Relaxed point defects in Si2SnGeRb4 (I-4)

Each is one defect in a periodic cell, named by the atoms that it adds and removes. Nearby atoms may have rearranged, and its site needn't be the most stable one. Unless it was free, the lattice is the bulk crystal's, which may come from another functional.

One interstitial Si atom (Ge8Rb32Si17Sn8, charge +1, atomic moments summing to 0.5 μB), relaxed in r2SCAN+rVV10:
65
Lattice="-11.1021 0 0 0 -11.1021 0 0 0 18.163" pbc="T T T"
Rb -4.131 -9.943 0.078
Rb -9.926 -6.955 0.107
Rb -1.14 -4.084 0.094
Rb -6.919 -1.11 0.094
Si -0.645 -10.059 0.912
Si -10.418 -0.98 0.919
Sn -6.219 -6.816 1.041
Sn -4.837 -4.244 1.03
Rb -2.658 -7.168 2.317
Rb -8.401 -3.88 2.321
Rb -8.413 -9.512 2.426
Rb -2.645 -1.533 2.422
Ge -4.859 -9.982 3.62
Ge -6.201 -1.082 3.624
Si -10.436 -6.557 3.668
Si -0.63 -4.499 3.662
Rb -1.284 -9.689 4.467
Rb -9.784 -1.356 4.472
Rb -6.935 -6.827 4.645
Rb -4.136 -4.229 4.637
Si -10.053 -4.876 5.349
Ge -6.636 -10.404 5.446
Si -1.003 -6.165 5.364
Ge -4.433 -0.65 5.461
Rb -3.987 -8.208 6.669
Rb -7.085 -2.848 6.671
Rb -9.485 -8.176 6.814
Rb -1.606 -2.886 6.802
Sn -1.287 -10.397 8.08
Sn -9.804 -0.671 8.088
Si -6.564 -6.196 8.192
Si -4.529 -4.888 8.19
Rb -9.596 -4.32 8.84
Rb -1.487 -6.752 8.863
Rb -6.709 -9.693 9
Rb -4.385 -1.405 9.022
Si -4.878 -6.56 9.879
Si -6.215 -4.526 9.881
Sn -10.435 -9.787 10.178
Sn -0.677 -1.3 10.157
Rb -3.02 -9.554 11.268
Rb -8.021 -7.235 11.349
Rb -8.108 -1.545 11.29
Rb -3.056 -3.881 11.369
Si -11.059 -5.537 11.758
Si -6.195 -10.079 12.828
Si -4.903 -1.025 12.835
Ge -0.889 -7.278 13.026
Ge -10.267 -3.786 13.095
Rb -4.357 -6.998 13.504
Rb -6.776 -4.098 13.499
Rb -9.641 -9.965 13.78
Rb -1.448 -1.094 13.76
Ge -9.976 -6.153 14.268
Ge -1.131 -4.976 14.318
Si -4.52 -10.446 14.524
Si -6.569 -0.643 14.535
Rb -7.168 -8.458 15.929
Rb -3.901 -2.622 15.913
Rb -1.65 -8.547 16.021
Rb -9.399 -2.494 16.045
Sn -4.245 -6.24 17.116
Sn -6.826 -4.83 17.118
Si -10.061 -10.4 17.393
Si -0.982 -0.636 17.379

One interstitial Si atom (Ge8Rb32Si17Sn8, charge +3, atomic moments summing to 0.4 μB), loosely relaxed in r2SCAN+rVV10:
65
Lattice="-11.1021 0 0 0 -11.1021 0 0 0 18.163" pbc="T T T"
Rb -4.13 -10.002 0.105
Rb -1.294 -4.115 0.108
Sn -6.924 -6.679 0.725
Si -10.438 -1.124 0.785
Si -0.657 -10.213 0.875
Sn -5.247 -3.942 0.883
Si -4.858 -6.179 2.128
Rb -8.636 -3.827 2.272
Rb -8.618 -9.5 2.384
Rb -2.021 -7.5 2.428
Rb -2.538 -1.641 2.463
Ge -6.206 -0.909 3.427
Ge -4.69 -10.031 3.599
Si -10.281 -6.523 3.796
Si -0.605 -4.55 3.754
Rb -9.713 -1.382 4.455
Rb -1.158 -9.815 4.696
Rb -6.938 -6.873 4.768
Rb -4.02 -4.244 4.817
Si -9.983 -4.807 5.44
Ge -6.613 -10.481 5.462
Si -0.877 -6.182 5.496
Ge -4.44 -0.609 5.517
Rb -3.904 -8.052 6.715
Rb -7.09 -2.903 6.75
Rb -9.428 -8.125 6.929
Rb -1.556 -2.886 6.899
Sn -9.861 -0.623 8.002
Sn -1.368 -10.346 8.174
Si -6.52 -6.18 8.247
Si -4.478 -4.872 8.278
Rb -6.628 -9.634 9.105
Rb -9.676 -4.359 9.099
Rb -1.405 -6.658 9.181
Rb -4.365 -1.404 9.182
Si -6.21 -4.456 9.881
Si -4.9 -6.502 10.007
Sn -10.393 -9.754 10.122
Sn -0.646 -1.249 10.178
Rb -8.192 -1.495 11.254
Rb -2.917 -9.416 11.432
Rb -8.184 -7.103 11.462
Rb -2.895 -3.968 11.501
Si -6.212 -10.063 12.785
Ge -0.703 -6.71 12.791
Ge -10.532 -4.522 12.754
Si -4.881 -0.98 12.807
Rb -6.961 -4.027 13.208
Rb -9.777 -9.86 13.656
Rb -4.339 -6.88 13.654
Rb -1.369 -1.334 13.714
Si -6.628 -0.677 14.44
Si -4.616 -10.438 14.566
Ge -10 -6.273 14.62
Ge -1.109 -4.97 14.703
Rb -1.679 -8.617 15.739
Rb -9.583 -2.693 15.742
Rb -7.349 -8.567 15.77
Rb -3.863 -2.577 15.807
Sn -6.665 -4.888 16.649
Si -10.176 -10.531 17.255
Si -1.1 -0.749 17.346
Sn -4.245 -6.374 17.57
Rb -7.082 -0.958 17.948
Rb -10.36 -7.059 18.016

One interstitial Si atom (Ge8Rb32Si17Sn8, charge -1, atomic moments summing to 0.4 μB), loosely relaxed in r2SCAN+rVV10:
65
Lattice="-11.1021 0 0 0 -11.1021 0 0 0 18.163" pbc="T T T"
Rb -9.923 -6.977 0.034
Rb -1.179 -4.131 0.023
Si -0.664 -10.079 0.748
Si -10.452 -1.018 0.755
Sn -6.22 -6.866 1.029
Sn -4.883 -4.232 1.039
Si -5.55 -0.044 2.205
Rb -8.512 -9.558 2.35
Rb -2.654 -7.162 2.261
Rb -8.443 -3.935 2.268
Rb -2.57 -1.567 2.374
Si -10.44 -6.591 3.729
Si -0.635 -4.541 3.731
Ge -4.717 -9.66 3.921
Ge -6.359 -1.507 3.949
Rb -1.257 -9.689 4.39
Rb -9.821 -1.437 4.416
Rb -6.914 -6.824 4.636
Rb -4.167 -4.308 4.646
Si -1.02 -6.218 5.421
Si -10.06 -4.923 5.427
Ge -6.644 -10.477 5.494
Ge -4.455 -0.648 5.539
Rb -9.424 -8.239 6.778
Rb -3.948 -8.222 6.818
Rb -7.116 -2.936 6.848
Rb -1.644 -2.906 6.787
Sn -1.258 -10.413 8.02
Sn -9.797 -0.743 8.042
Si -6.544 -6.228 8.272
Si -4.505 -4.924 8.275
Rb -1.394 -6.727 9.05
Rb -6.682 -9.707 9.08
Rb -9.659 -4.426 9.067
Rb -4.367 -1.454 9.104
Si -4.87 -6.608 9.955
Si -6.176 -4.561 9.969
Sn -10.366 -9.84 10.105
Sn -0.7 -1.293 10.113
Rb -2.855 -9.463 11.333
Rb -8.208 -1.666 11.341
Rb -8.188 -7.137 11.443
Rb -2.871 -4.004 11.443
Si -6.187 -10.065 12.662
Ge -0.663 -6.655 12.664
Ge -10.397 -4.466 12.668
Si -4.898 -1.025 12.662
Rb -4.239 -6.945 13.516
Rb -6.834 -4.162 13.527
Rb -9.684 -9.808 13.693
Rb -1.412 -1.304 13.695
Si -6.569 -0.634 14.349
Si -4.518 -10.457 14.352
Ge -9.987 -6.246 14.503
Ge -1.079 -4.874 14.498
Rb -9.591 -2.718 15.74
Rb -1.528 -8.391 15.751
Rb -7.158 -8.489 15.911
Rb -3.947 -2.59 15.926
Sn -4.261 -6.233 17.112
Sn -6.846 -4.851 17.124
Si -10.082 -10.459 17.229
Si -1.034 -0.649 17.233
Rb -4.009 -9.824 17.791
Rb -7.103 -1.262 17.77

Rb in place of one Sn atom (Ge8Rb33Si16Sn7, charge +1, atomic moments summing to 0.9 μB), loosely relaxed in r2SCAN+rVV10:
64
Lattice="-11.1021 0 0 0 -11.1021 0 0 0 18.163" pbc="T T T"
Rb -9.949 -6.97 0.032
Rb -1.167 -4.133 0.021
Rb -7.007 -1.152 0.003
Si -0.684 -10.095 0.848
Si -10.488 -1.05 0.87
Sn -4.838 -4.248 1.029
Sn -6.256 -6.808 1.051
Rb -2.667 -7.168 2.271
Rb -8.438 -3.888 2.297
Rb -8.434 -9.514 2.366
Rb -2.675 -1.539 2.365
Ge -4.861 -9.997 3.586
Si -10.464 -6.534 3.648
Ge -6.221 -1.083 3.596
Si -0.646 -4.475 3.654
Rb -1.315 -9.697 4.419
Rb -9.792 -1.353 4.446
Rb -4.153 -4.186 4.592
Rb -6.917 -6.764 4.656
Si -1.056 -6.162 5.325
Ge -6.676 -10.371 5.376
Si -10.099 -4.882 5.374
Ge -4.485 -0.635 5.48
Rb -9.484 -8.213 6.623
Rb -3.994 -8.208 6.612
Rb -7.165 -2.839 6.688
Rb -1.633 -2.807 6.721
Sn -1.279 -10.317 8.1
Si -4.686 -4.986 8.101
Sn -9.836 -0.661 8.116
Si -6.725 -6.293 8.343
Rb -1.556 -6.514 8.833
Rb -6.537 -9.793 8.891
Rb -9.707 -4.357 9.029
Rb -4.335 -1.539 9.083
Si -4.895 -6.591 9.88
Si -6.202 -4.537 9.905
Sn -0.726 -1.234 10.126
Rb -10.123 -9.113 10.674
Rb -3.099 -9.49 11.302
Rb -8.219 -1.813 11.338
Rb -2.872 -4.057 11.413
Rb -7.803 -6.931 11.744
Ge -0.636 -6.776 12.603
Si -6.377 -10.151 12.706
Ge -10.36 -4.584 12.66
Si -4.995 -1.046 12.753
Rb -4.161 -6.946 13.536
Rb -6.771 -4.11 13.594
Rb -1.528 -1.426 13.688
Rb -9.758 -10.054 14.063
Si -4.652 -10.418 14.396
Ge -1.082 -5.015 14.437
Ge -9.99 -6.367 14.496
Si -6.651 -0.676 14.472
Rb -1.583 -8.47 15.815
Rb -9.595 -2.758 15.79
Rb -7.174 -8.404 15.904
Rb -3.948 -2.599 15.928
Sn -4.279 -6.251 17.119
Sn -6.849 -4.816 17.148
Si -0.976 -0.631 17.26
Si -10.03 -10.445 17.422
Rb -4.153 -9.938 18.156

Rb in place of one Sn atom (Ge8Rb33Si16Sn7, charge +3), relaxed in r2SCAN+rVV10:
64
Lattice="-11.1021 0 0 0 -11.1021 0 0 0 18.163" pbc="T T T"
Rb -4.116 -9.956 0.013
Si -0.646 -10.084 0.849
Si -10.443 -1.039 0.879
Sn -4.818 -4.223 1.01
Sn -6.205 -6.808 1.096
Rb -2.62 -7.132 2.242
Rb -8.425 -3.917 2.247
Rb -8.408 -9.488 2.368
Rb -2.576 -1.548 2.378
Ge -4.788 -9.965 3.698
Si -10.437 -6.492 3.674
Si -0.635 -4.46 3.675
Ge -5.991 -1.064 3.664
Rb -1.225 -9.627 4.324
Rb -9.721 -1.375 4.353
Rb -4.189 -4.236 4.529
Rb -6.928 -6.741 4.671
Ge -6.619 -10.334 5.444
Si -1.026 -6.148 5.363
Si -10.101 -4.833 5.417
Ge -4.497 -0.605 5.779
Rb -9.488 -8.194 6.604
Rb -3.996 -8.06 6.584
Rb -1.821 -2.978 6.693
Rb -7.181 -2.891 6.696
Sn -1.49 -10.383 7.935
Sn -10.06 -0.714 7.974
Si -4.713 -4.972 8.108
Si -6.739 -6.306 8.34
Rb -6.5 -9.762 8.92
Rb -1.603 -6.513 8.859
Rb -9.716 -4.448 9.059
Rb -4.458 -1.587 9.222
Si -4.912 -6.587 9.88
Si -6.242 -4.556 9.91
Sn -0.812 -1.254 9.992
Rb -10.196 -9.084 10.606
Rb -3.172 -9.469 11.31
Rb -8.253 -1.848 11.333
Rb -2.912 -4.06 11.459
Rb -7.771 -6.959 11.789
Ge -0.649 -6.74 12.551
Ge -10.351 -4.564 12.638
Si -6.402 -10.196 12.657
Si -4.998 -1.078 12.741
Rb -4.164 -6.936 13.578
Rb -6.769 -4.123 13.622
Rb -1.517 -1.4 13.676
Rb -9.725 -10.024 14.115
Si -4.676 -10.416 14.356
Ge -1.09 -5.019 14.418
Ge -9.994 -6.347 14.461
Si -6.655 -0.695 14.451
Rb -1.571 -8.468 15.811
Rb -9.577 -2.766 15.793
Rb -7.141 -8.415 15.923
Rb -3.939 -2.592 15.928
Sn -4.252 -6.254 17.139
Sn -6.832 -4.852 17.155
Si -0.922 -0.619 17.259
Si -9.98 -10.43 17.437
Rb -6.973 -1.164 18.128
Rb -9.931 -6.955 18.158
Rb -1.151 -4.124 18.154

Rb in place of one Sn atom (Ge8Rb33Si16Sn7, charge -1), relaxed in r2SCAN+rVV10:
64
Lattice="-11.1021 0 0 0 -11.1021 0 0 0 18.163" pbc="T T T"
Rb -9.965 -6.994 0.03
Rb -1.171 -4.154 0.011
Si -0.704 -10.114 0.841
Si -10.508 -1.064 0.86
Sn -6.285 -6.815 1.043
Sn -4.842 -4.266 1.039
Rb -2.683 -7.208 2.283
Rb -8.451 -3.88 2.308
Rb -8.481 -9.531 2.37
Rb -2.681 -1.562 2.366
Ge -4.864 -10.014 3.53
Ge -6.278 -1.08 3.525
Si -10.479 -6.577 3.61
Si -0.635 -4.495 3.61
Rb -1.344 -9.739 4.485
Rb -9.803 -1.362 4.507
Rb -4.111 -4.187 4.642
Rb -6.922 -6.783 4.694
Ge -6.664 -10.386 5.336
Si -1.061 -6.169 5.287
Si -10.094 -4.918 5.331
Ge -4.496 -0.669 5.393
Rb -9.506 -8.26 6.67
Rb -3.971 -8.283 6.675
Rb -7.177 -2.806 6.711
Rb -1.525 -2.688 6.775
Sn -1.269 -10.266 8.103
Si -4.699 -4.996 8.097
Sn -9.761 -0.634 8.135
Si -6.747 -6.291 8.364
Rb -1.533 -6.464 8.832
Rb -6.509 -9.821 8.891
Rb -9.75 -4.271 9.009
Rb -4.238 -1.517 9.026
Si -4.907 -6.574 9.893
Si -6.212 -4.513 9.895
Sn -0.689 -1.201 10.218
Rb -10.136 -9.133 10.611
Rb -3.028 -9.506 11.286
Rb -8.245 -1.727 11.32
Rb -2.848 -4.039 11.397
Rb -7.847 -6.93 11.712
Ge -0.616 -6.793 12.678
Ge -10.368 -4.587 12.699
Si -6.338 -10.105 12.77
Si -4.986 -1.01 12.786
Rb -4.154 -6.954 13.504
Rb -6.778 -4.067 13.539
Rb -1.523 -1.433 13.673
Rb -9.763 -10.037 14.007
Si -4.619 -10.417 14.453
Ge -1.074 -5.007 14.487
Si -6.644 -0.648 14.509
Ge -9.977 -6.36 14.556
Rb -1.595 -8.492 15.791
Rb -9.598 -2.738 15.759
Rb -7.197 -8.405 15.893
Rb -3.938 -2.62 15.905
Sn -4.29 -6.27 17.12
Sn -6.849 -4.81 17.135
Si -1.015 -0.656 17.265
Si -10.069 -10.469 17.392
Rb -4.169 -9.952 18.145
Rb -7.032 -1.158 18.15

Rb in place of one Sn atom (Ge8Rb33Si16Sn7, charge +2, atomic moments summing to 0.4 μB), relaxed in r2SCAN+rVV10:
64
Lattice="-11.1021 0 0 0 -11.1021 0 0 0 18.163" pbc="T T T"
Rb -4.12 -9.945 0.016
Rb -9.936 -6.959 0.018
Rb -1.151 -4.125 0.007
Si -0.65 -10.088 0.848
Si -10.449 -1.043 0.868
Sn -4.819 -4.23 1.019
Sn -6.222 -6.802 1.072
Rb -2.64 -7.147 2.271
Rb -8.424 -3.912 2.268
Rb -8.394 -9.502 2.372
Rb -2.616 -1.539 2.381
Ge -6.099 -1.073 3.649
Ge -4.795 -9.993 3.662
Si -10.448 -6.518 3.665
Si -0.64 -4.471 3.668
Rb -1.235 -9.661 4.371
Rb -9.752 -1.381 4.374
Rb -4.166 -4.187 4.565
Rb -6.911 -6.737 4.657
Si -1.033 -6.159 5.349
Ge -6.64 -10.357 5.416
Si -10.09 -4.859 5.388
Ge -4.453 -0.602 5.644
Rb -9.465 -8.186 6.607
Rb -4.006 -8.116 6.59
Rb -1.716 -2.923 6.722
Rb -7.187 -2.842 6.698
Sn -1.39 -10.378 8.03
Sn -9.969 -0.595 7.981
Si -4.716 -4.975 8.106
Si -6.745 -6.298 8.34
Rb -6.538 -9.775 8.891
Rb -1.595 -6.542 8.85
Rb -9.732 -4.377 9.032
Rb -4.428 -1.572 9.173
Si -4.922 -6.584 9.885
Si -6.241 -4.543 9.906
Sn -0.815 -1.237 10.076
Rb -10.135 -9.149 10.68
Rb -3.162 -9.483 11.319
Rb -8.269 -1.823 11.319
Rb -2.904 -4.07 11.431
Rb -7.811 -6.95 11.753
Ge -0.632 -6.776 12.566
Ge -10.369 -4.572 12.639
Si -6.405 -10.185 12.674
Si -5.007 -1.073 12.748
Rb -4.169 -6.944 13.565
Rb -6.781 -4.128 13.594
Rb -1.523 -1.421 13.687
Rb -9.748 -10.035 14.102
Si -4.684 -10.425 14.376
Ge -1.091 -5.029 14.411
Ge -9.989 -6.356 14.467
Si -6.67 -0.697 14.456
Rb -1.573 -8.467 15.811
Rb -9.579 -2.767 15.788
Rb -7.149 -8.406 15.918
Rb -3.941 -2.602 15.918
Sn -4.252 -6.255 17.135
Sn -6.828 -4.833 17.144
Si -0.932 -0.62 17.254
Si -9.989 -10.43 17.431
Rb -6.971 -1.154 18.147

Rb in place of one Ge atom (Ge7Rb33Si16Sn8, charge +1, atomic moments summing to 0.9 μB), relaxed in r2SCAN+rVV10:
64
Lattice="-11.1021 0 0 0 -11.1021 0 0 0 18.163" pbc="T T T"
Rb -9.955 -6.984 0.047
Rb -1.164 -4.159 0.027
Rb -4.138 -9.915 0.084
Si -0.646 -10.081 0.905
Si -10.455 -1.037 0.885
Sn -6.282 -6.817 1.06
Sn -4.837 -4.271 1.078
Rb -2.692 -7.179 2.311
Rb -8.442 -3.897 2.262
Rb -8.437 -9.537 2.368
Rb -2.665 -1.562 2.398
Ge -6.194 -1.053 3.604
Ge -4.858 -9.956 3.655
Si -10.506 -6.616 3.658
Si -0.689 -4.553 3.665
Rb -9.79 -1.379 4.402
Rb -1.304 -9.716 4.456
Rb -6.97 -6.843 4.625
Rb -4.182 -4.249 4.649
Si -10.02 -4.888 5.242
Ge -6.653 -10.399 5.451
Si -0.968 -6.164 5.455
Ge -4.446 -0.645 5.476
Rb -7.071 -2.822 6.637
Rb -3.97 -8.162 6.687
Rb -9.498 -8.277 6.756
Rb -1.658 -2.888 6.752
Sn -9.833 -0.774 8.042
Sn -1.29 -10.452 8.125
Si -6.626 -6.217 8.23
Si -4.639 -4.848 8.301
Rb -9.709 -4.541 8.563
Rb -6.663 -9.647 8.967
Rb -1.528 -6.768 9.14
Rb -4.355 -1.41 9.066
Si -4.984 -6.553 9.961
Si -6.384 -4.56 9.962
Sn -10.366 -9.893 10.152
Sn -0.67 -1.375 10.179
Rb -7.831 -1.358 11.082
Rb -2.914 -9.494 11.383
Rb -8.139 -7.293 11.496
Rb -3.085 -3.965 11.493
Rb -10.03 -3.855 12.079
Si -6.169 -10.049 12.82
Ge -0.705 -6.7 12.757
Si -4.881 -1.004 12.83
Rb -4.184 -7.038 13.57
Rb -6.533 -4.181 13.642
Rb -9.735 -9.778 13.791
Rb -1.507 -1.065 13.863
Si -6.68 -0.688 14.41
Ge -1.137 -4.863 14.5
Si -4.623 -10.501 14.605
Ge -10.075 -6.236 14.557
Rb -7.233 -8.398 15.908
Rb -1.594 -8.449 15.913
Rb -9.564 -2.648 15.937
Rb -3.883 -2.639 15.978
Sn -4.288 -6.245 17.137
Sn -6.846 -4.798 17.179
Si -10.099 -10.461 17.357
Si -1.048 -0.651 17.389
Rb -6.954 -1.11 18.148

Rb in place of one Ge atom (Ge7Rb33Si16Sn8, charge +3), relaxed in r2SCAN+rVV10:
64
Lattice="-11.1021 0 0 0 -11.1021 0 0 0 18.163" pbc="T T T"
Rb -1.099 -4.135 0.125
Rb -4.153 -9.961 0.206
Rb -9.909 -7.019 0.174
Si -0.633 -10.093 0.907
Si -10.416 -1.017 0.877
Sn -6.135 -6.823 0.96
Sn -4.822 -4.239 0.978
Rb -2.63 -7.168 2.302
Rb -8.387 -3.875 2.253
Rb -8.388 -9.545 2.379
Rb -2.626 -1.563 2.435
Si -10.463 -6.603 3.648
Ge -6.144 -1.054 3.557
Ge -4.834 -9.939 3.661
Si -0.653 -4.543 3.66
Rb -9.767 -1.362 4.409
Rb -1.281 -9.712 4.475
Rb -6.927 -6.846 4.595
Rb -4.162 -4.255 4.615
Si -9.977 -4.871 5.228
Ge -6.646 -10.429 5.424
Si -0.919 -6.156 5.451
Ge -4.422 -0.644 5.456
Rb -7.054 -2.823 6.593
Rb -9.477 -8.279 6.733
Rb -3.963 -8.168 6.661
Rb -1.633 -2.885 6.736
Sn -9.817 -0.749 8.064
Sn -1.294 -10.488 8.152
Si -6.623 -6.235 8.221
Si -4.66 -4.844 8.295
Rb -9.676 -4.511 8.512
Rb -6.645 -9.675 8.887
Rb -4.348 -1.402 8.976
Rb -1.525 -6.759 9.064
Si -4.966 -6.577 9.936
Si -6.393 -4.598 9.979
Sn -10.357 -9.867 10.157
Sn -0.63 -1.378 10.232
Rb -7.787 -1.353 11.019
Rb -2.938 -9.519 11.329
Rb -8.074 -7.341 11.438
Rb -3.154 -3.901 11.391
Rb -9.991 -3.845 12.183
Si -6.213 -10.036 12.827
Si -4.891 -0.96 12.81
Ge -0.876 -6.628 12.952
Rb -4.358 -7.115 13.466
Rb -6.267 -4.087 13.6
Rb -9.736 -9.83 13.781
Rb -1.574 -1.086 13.876
Si -6.703 -0.702 14.384
Si -4.668 -10.49 14.614
Ge -1.478 -4.87 14.647
Ge -10.51 -6.29 14.857
Rb -1.797 -8.697 15.998
Rb -7.232 -8.47 15.966
Rb -9.536 -2.584 16
Rb -3.933 -2.467 16.073
Sn -4.19 -6.155 16.965
Sn -6.832 -4.831 17.082
Si -10.109 -10.439 17.331
Si -1.027 -0.675 17.396
Rb -6.945 -1.1 18.15

Rb in place of one Ge atom (Ge7Rb33Si16Sn8, charge -1, atomic moments summing to 0.9 μB), loosely relaxed in r2SCAN+rVV10:
64
Lattice="-11.1021 0 0 0 -11.1021 0 0 0 18.163" pbc="T T T"
Rb -4.139 -9.935 0.018
Si -0.645 -10.092 0.931
Si -10.456 -1.054 0.927
Sn -6.304 -6.815 1.07
Sn -4.821 -4.278 1.073
Rb -2.689 -7.197 2.294
Rb -8.447 -3.905 2.254
Rb -8.438 -9.539 2.359
Rb -2.665 -1.581 2.386
Ge -4.857 -9.975 3.637
Si -10.508 -6.606 3.635
Si -0.69 -4.541 3.645
Ge -6.213 -1.063 3.613
Rb -1.315 -9.708 4.442
Rb -9.799 -1.384 4.44
Rb -6.991 -6.853 4.636
Rb -4.183 -4.255 4.649
Si -10.045 -4.894 5.245
Si -0.995 -6.168 5.413
Ge -6.644 -10.394 5.454
Ge -4.446 -0.656 5.467
Rb -3.978 -8.175 6.705
Rb -7.075 -2.804 6.678
Rb -9.517 -8.253 6.795
Rb -1.672 -2.887 6.783
Sn -1.293 -10.416 8.062
Sn -9.833 -0.756 8.074
Si -6.628 -6.188 8.192
Si -4.598 -4.852 8.253
Rb -9.696 -4.49 8.586
Rb -6.729 -9.617 9.043
Rb -1.515 -6.759 9.118
Rb -4.362 -1.4 9.125
Si -4.987 -6.539 9.916
Si -6.347 -4.523 9.903
Sn -10.414 -9.819 10.133
Sn -0.74 -1.364 10.116
Rb -7.926 -1.321 11.234
Rb -2.908 -9.47 11.37
Rb -8.179 -7.228 11.526
Rb -3.069 -3.997 11.512
Rb -10.258 -3.886 12.034
Ge -0.71 -6.862 12.748
Si -6.129 -10.016 12.879
Si -4.837 -0.966 12.865
Rb -4.166 -6.98 13.578
Rb -6.641 -4.065 13.597
Rb -9.678 -9.869 13.794
Rb -1.41 -1.054 13.828
Si -4.459 -10.409 14.564
Ge -10.087 -6.271 14.571
Ge -1.168 -5.029 14.609
Si -6.525 -0.604 14.55
Rb -1.572 -8.498 15.877
Rb -7.212 -8.377 15.871
Rb -9.556 -2.682 15.866
Rb -3.832 -2.669 15.911
Sn -4.255 -6.277 17.163
Sn -6.812 -4.812 17.155
Si -10.093 -10.489 17.392
Si -1.037 -0.67 17.42
Rb -6.969 -1.151 18.132
Rb -9.972 -7.005 18.151
Rb -1.143 -4.163 18.16

Rb in place of one Ge atom (Ge7Rb33Si16Sn8, charge +2, atomic moments summing to 0.4 μB), relaxed in r2SCAN+rVV10:
64
Lattice="-11.1021 0 0 0 -11.1021 0 0 0 18.163" pbc="T T T"
Rb -6.952 -1.1 0.012
Rb -4.146 -9.922 0.127
Rb -9.955 -6.99 0.103
Rb -1.141 -4.131 0.1
Si -0.652 -10.075 0.897
Si -10.443 -1.013 0.881
Sn -6.229 -6.82 1.02
Sn -4.837 -4.258 1.048
Rb -2.68 -7.174 2.315
Rb -8.423 -3.883 2.261
Rb -8.428 -9.535 2.377
Rb -2.661 -1.548 2.415
Si -10.498 -6.608 3.646
Ge -6.185 -1.056 3.599
Ge -4.861 -9.95 3.655
Si -0.684 -4.546 3.663
Rb -9.789 -1.371 4.408
Rb -1.304 -9.713 4.457
Rb -6.958 -6.839 4.618
Rb -4.18 -4.245 4.645
Si -10.006 -4.881 5.226
Ge -6.662 -10.404 5.44
Si -0.952 -6.16 5.451
Ge -4.446 -0.636 5.476
Rb -7.068 -2.819 6.626
Rb -9.495 -8.284 6.741
Rb -3.976 -8.164 6.675
Rb -1.656 -2.889 6.745
Sn -1.292 -10.468 8.137
Sn -9.831 -0.778 8.064
Si -6.633 -6.231 8.238
Si -4.661 -4.846 8.316
Rb -9.703 -4.547 8.512
Rb -6.661 -9.662 8.922
Rb -4.357 -1.406 9.031
Rb -1.542 -6.767 9.098
Si -4.99 -6.564 9.967
Si -6.409 -4.58 9.982
Sn -10.365 -9.888 10.156
Sn -0.666 -1.378 10.209
Rb -7.81 -1.345 11.067
Rb -2.932 -9.506 11.356
Rb -8.114 -7.33 11.492
Rb -3.127 -3.947 11.46
Rb -10.005 -3.91 11.997
Si -6.166 -10.046 12.825
Ge -0.751 -6.715 12.767
Si -4.874 -0.996 12.834
Rb -4.241 -7.06 13.535
Rb -6.479 -4.134 13.64
Rb -9.718 -9.81 13.785
Rb -1.524 -1.088 13.868
Si -6.669 -0.682 14.421
Ge -1.116 -4.895 14.547
Si -4.616 -10.491 14.606
Ge -10.187 -6.2 14.654
Rb -1.67 -8.562 15.92
Rb -7.218 -8.436 15.943
Rb -9.527 -2.593 15.977
Rb -3.905 -2.574 16.028
Sn -4.253 -6.208 17.081
Sn -6.848 -4.807 17.15
Si -10.106 -10.439 17.344
Si -1.039 -0.655 17.384

Rb in place of one Ge atom (Ge7Rb33Si16Sn8, charge -2, atomic moments summing to 1.3 μB), loosely relaxed in r2SCAN+rVV10:
64
Lattice="-11.1021 0 0 0 -11.1021 0 0 0 18.163" pbc="T T T"
Rb -4.148 -9.933 0.022
Rb -1.145 -4.162 0.014
Si -10.444 -1.066 0.929
Si -0.635 -10.106 0.951
Sn -6.339 -6.814 1.073
Sn -4.819 -4.294 1.07
Rb -8.436 -3.912 2.242
Rb -2.706 -7.209 2.294
Rb -8.435 -9.531 2.351
Rb -2.665 -1.589 2.389
Ge -4.848 -9.972 3.633
Si -10.521 -6.607 3.606
Si -0.698 -4.537 3.63
Ge -6.21 -1.059 3.605
Rb -1.313 -9.706 4.463
Rb -9.794 -1.388 4.451
Rb -6.991 -6.85 4.619
Rb -4.171 -4.249 4.658
Si -10.046 -4.899 5.217
Ge -6.636 -10.39 5.447
Si -0.996 -6.165 5.396
Ge -4.441 -0.653 5.46
Rb -9.497 -8.258 6.739
Rb -3.957 -8.168 6.72
Rb -7.063 -2.793 6.679
Rb -1.647 -2.878 6.801
Sn -1.268 -10.395 8.086
Sn -9.823 -0.753 8.084
Si -6.607 -6.166 8.152
Si -4.548 -4.828 8.242
Rb -9.694 -4.508 8.567
Rb -6.717 -9.593 9.045
Rb -4.327 -1.39 9.133
Rb -1.481 -6.726 9.166
Si -4.975 -6.522 9.885
Si -6.328 -4.504 9.86
Sn -10.337 -9.71 10.068
Sn -0.715 -1.347 10.148
Rb -7.965 -1.334 11.244
Rb -2.848 -9.474 11.408
Rb -8.155 -7.182 11.517
Rb -3.083 -3.988 11.529
Rb -10.421 -3.967 12.005
Ge -0.75 -6.948 12.841
Si -6.131 -10.015 12.883
Si -4.85 -0.969 12.874
Rb -4.159 -6.982 13.59
Rb -6.664 -4.058 13.564
Rb -9.699 -9.847 13.745
Rb -1.407 -1.033 13.848
Si -6.553 -0.608 14.543
Si -4.482 -10.426 14.586
Ge -10.144 -6.298 14.585
Ge -1.239 -5.034 14.705
Rb -1.616 -8.505 15.932
Rb -7.219 -8.374 15.865
Rb -9.573 -2.722 15.852
Rb -3.811 -2.705 15.887
Sn -6.786 -4.83 17.133
Sn -4.211 -6.279 17.156
Si -10.097 -10.495 17.394
Si -1.037 -0.679 17.438
Rb -9.986 -7.005 18.138
Rb -6.97 -1.169 18.111
